Relaxed structures: GaAs0.9375Sb0.0625/Ge on MgS0.9375Te0.0625(110)

Each layer is strained to the substrate's lattice, and an alloy is one quasirandom cell.

Bulk GaAs0.9375Sb0.0625, strained in its (110) plane (GaAs0.9375Sb0.0625), relaxed in r2SCAN+rVV10:
{"group": "Pmm2", "cell": {"a": 8.02, "b": 8.057, "c": 11.394}, "sites": [["As", "1a", 0, 0, 0.3755], ["As", "1a", 0, 0, 0.8751], ["As", "1b", 0, 0.5, 0.3751], ["As", "1b", 0, 0.5, 0.8748], ["As", "1c", 0.5, 0, 0.375], ["As", "1c", 0.5, 0, 0.8754], ["As", "1d", 0.5, 0.5, 0.3751], ["As", "4i", 0.2479, 0.248, 0.1274], ["As", "4i", 0.2481, 0.248, 0.6229], ["Ga", "2e", 0.2478, 0, 0.252], ["Ga", "2e", 0.2495, 0, 0.7499], ["Ga", "2f", 0.2394, 0.5, 0.7431], ["Ga", "2f", 0.25, 0.5, 0.25], ["Ga", "2g", 0, 0.2483, 0.4979], ["Ga", "2g", 0, 0.2496, 0.9996], ["Ga", "2h", 0.5, 0.2391, 0.0067], ["Ga", "2h", 0.5, 0.25, 0.4995], ["Sb", "1d", 0.5, 0.5, 0.8754]]}

A superlattice of the two layers (30 As, 32 Ga, 64 Ge and 2 Sb atoms), relaxed in r2SCAN:
128
Lattice="8.0568 0 0 0 11.394 0 0 0 31.9735" pbc="T T T"
As 2.014 4.24 0.991
As 6.043 4.235 1.031
Ga 0.006 5.663 0.966
Ga 4.023 5.663 0.966
As 2.014 9.933 1.034
As 6.043 9.925 0.996
Ga 0.001 11.369 0.99
Ga 4.027 11.369 0.99
Ga 6.043 8.377 2.895
As 0.02 1.385 3.008
As 4.009 1.385 3.008
Ga 2.014 2.808 2.981
Ga 6.043 2.773 3.018
As 0.019 7.016 3.006
As 4.009 7.016 3.006
Ga 2.014 8.465 3.011
Ga 0.089 0.012 5.023
Ga 3.939 0.012 5.023
As 2.014 4.211 5.005
As 6.043 4.21 5.013
Ga 0 5.625 5.025
Ga 4.028 5.625 5.025
As 2.014 9.909 5.01
Sb 6.043 9.908 4.98
As 0.016 1.387 7.04
As 4.013 1.387 7.04
Ga 2.014 2.806 7.024
Ga 6.043 2.783 7.015
As 0.015 7.036 7.037
As 4.013 7.036 7.037
Ga 2.014 8.48 7.017
Ga 6.043 8.407 7.082
As 2.014 4.214 9.011
As 6.043 4.21 9.013
Ga 0.012 5.61 9.023
Ga 4.016 5.61 9.023
As 2.014 9.908 9.012
As 6.043 9.903 9.008
Ga 0.003 11.325 9.023
Ga 4.025 11.325 9.023
Ga 6.043 8.406 10.933
As 0.015 1.386 11.01
As 4.013 1.386 11.01
Ga 2.014 2.805 10.997
Ga 6.043 2.783 11.011
As 0.015 7.036 11.012
As 4.013 7.036 11.012
Ga 2.014 8.48 11.007
Ga 0.089 0 13.025
Ga 3.94 0 13.025
As 2.014 4.204 13.011
As 6.043 4.203 13.006
Ga 0 5.616 13.023
Ga 4.028 5.616 13.022
As 2.014 9.9 13.01
Sb 6.043 9.896 13.037
As 0.019 1.425 15.022
As 4.009 1.425 15.022
Ga 6.043 2.837 15.048
As 0.017 7.058 15.029
As 4.012 7.058 15.029
Ga 2.014 2.869 15.078
Ga 2.014 8.528 15.057
Ga 6.043 8.436 15.172
Ge 2.014 4.304 17.036
Ge 6.043 4.301 17.003
Ge 2.014 10.002 16.999
Ge 6.043 9.994 17.035
Ge 0 0.021 17.05
Ge 4.028 0.021 17.05
Ge 0.006 5.707 17.079
Ge 4.022 5.707 17.079
Ge 4.031 1.5 19.017
Ge 8.054 1.5 19.017
Ge 2.014 2.91 19.04
Ge 6.043 2.921 19.027
Ge 4.031 7.212 19.023
Ge 8.054 7.212 19.023
Ge 2.014 8.626 19.028
Ge 6.043 8.632 19.061
Ge -0.001 0.061 21.012
Ge 4.029 0.061 21.012
Ge 2.014 4.339 21.029
Ge 6.043 4.341 21.025
Ge 0.001 5.759 21.008
Ge 4.028 5.759 21.008
Ge 2.014 10.04 21.028
Ge 6.043 10.041 21.051
Ge 0.001 1.493 23.006
Ge 4.028 1.493 23.006
Ge 2.014 2.909 23.021
Ge 6.043 2.909 23.018
Ge 0 7.186 23.006
Ge 4.028 7.186 23.006
Ge 2.014 8.604 23.019
Ge 6.043 8.602 23.029
Ge 0 0.06 24.998
Ge 4.029 0.06 24.998
Ge 2.014 4.34 25.013
Ge 6.043 4.339 25.013
Ge 0.001 5.755 24.999
Ge 4.028 5.755 24.999
Ge 2.014 10.036 25.013
Ge 6.043 10.036 25.014
Ge 0.001 1.495 26.989
Ge 4.028 1.495 26.989
Ge 2.014 2.911 27.006
Ge 6.043 2.911 27.011
Ge 0 7.188 26.989
Ge 4.028 7.188 26.989
Ge 2.014 8.606 27.01
Ge 6.043 8.604 27.001
Ge 4.029 0.075 28.984
Ge 8.056 0.075 28.984
Ge 2.014 4.353 28.997
Ge 6.043 4.356 29.003
Ge 0.001 5.772 28.987
Ge 4.027 5.772 28.987
Ge 2.014 10.053 29.001
Ge 6.043 10.055 28.979
Ge 2.014 2.851 30.943
Ge 6.043 8.571 30.926
Ge 4.032 1.446 31.014
Ge 8.053 1.446 31.014
Ge 6.043 2.864 30.96
Ge 4.032 7.154 31.009
Ge 8.053 7.154 31.009
Ge 2.014 8.564 30.958
